Relaxed structures: CdSnBr6

The Cd and Sn atoms of CdSnBr6 were arranged in different patterns on the sites that they share. All patterns used one cell of 24 atoms with 6 of these sites, and the atoms and the lattice relaxed.

CdSnBr6 (P3), unstable to distortion according to a learned potential, relaxed in PBEsol (VASP):
{"group": "P3", "cell": {"a": 6.768, "c": 18.395}, "sites": [["Br", "3d", 0.0032, 0.6788, 0.0805], ["Br", "3d", 0.0032, 0.6569, 0.7559], ["Br", "3d", 0.016, 0.6463, 0.3999], ["Br", "3d", 0.3352, 0.0111, 0.24], ["Br", "3d", 0.3395, 0.0353, 0.5819], ["Br", "3d", 0.3403, 0.0214, 0.9162], ["Cd", "1a", 0, 0, 0.6659], ["Cd", "1b", "1/3", "2/3", 0.611], ["Cd", "1b", "1/3", "2/3", 0.9929], ["Sn", "1a", 0, 0, 0.161], ["Sn", "1c", "2/3", "1/3", 0.3425], ["Sn", "1c", "2/3", "1/3", 0.833]]}

CdSnBr6 (P-3), unstable to distortion according to a learned potential, relaxed in PBEsol (VASP):
{"group": "P-3", "cell": {"a": 6.811, "c": 18.876}, "sites": [["Br", "6g", 0.0007, 0.3334, 0.0837], ["Br", "6g", 0.0179, 0.6405, 0.2676], ["Br", "6g", 0.018, 0.6817, 0.5767], ["Cd", "1a", 0, 0, 0], ["Cd", "2d", "1/3", "2/3", 0.9998], ["Sn", "1b", 0, 0, 0.5], ["Sn", "2d", "1/3", "2/3", 0.6775]]}
